Relaxed point defects in UPt2Ga (P63/mmc)

Each is one defect in a periodic cell, named by the atoms that it adds and removes. Nearby atoms may have rearranged, and its site needn't be the most stable one. Unless it was free, the lattice is the bulk crystal's, which may come from another functional.

One interstitial H atom (Ga8HPt16U8), relaxed in r2SCAN with the lattice free:
33
Lattice="-4.3922 -7.573 0 -0.0179 15.1562 0 8.7934 7.568 -9.2249" pbc="T T T"
Ga 8.776 7.59 -9.218
Pt 4.395 12.643 -8.569
Pt 4.378 5.049 -8.412
Pt 6.564 8.83 -8.437
Pt 6.567 16.414 -8.423
U 4.379 2.501 -6.9
U 2.181 6.3 -6.9
U 6.539 6.332 -6.9
U 4.387 10.035 -6.9
H 3.883 12.342 -6.9
Pt 2.171 1.256 -5.362
Pt 4.378 5.049 -5.387
Pt 2.174 8.841 -5.376
Pt 4.395 12.643 -5.23
Ga -0.028 0.002 -4.571
Ga 2.187 3.786 -4.572
Ga -0.027 7.6 -4.581
Ga 2.161 11.364 -4.54
Pt -0.024 2.531 -3.804
Pt 2.175 6.331 -3.815
Pt -0.035 10.112 -3.823
Pt 2.164 13.903 -3.82
U -0.027 5.087 -2.251
U -2.226 8.864 -2.283
U 2.175 8.859 -2.292
U -0.036 12.665 -2.324
Pt -2.22 -1.249 -0.755
Pt -0.026 2.534 -0.751
Pt -2.226 6.336 -0.759
Pt -0.033 10.109 -0.77
Ga -2.222 -3.788 -0.035
Ga -2.215 3.792 -0.002
Ga -0.037 7.58 -0.004
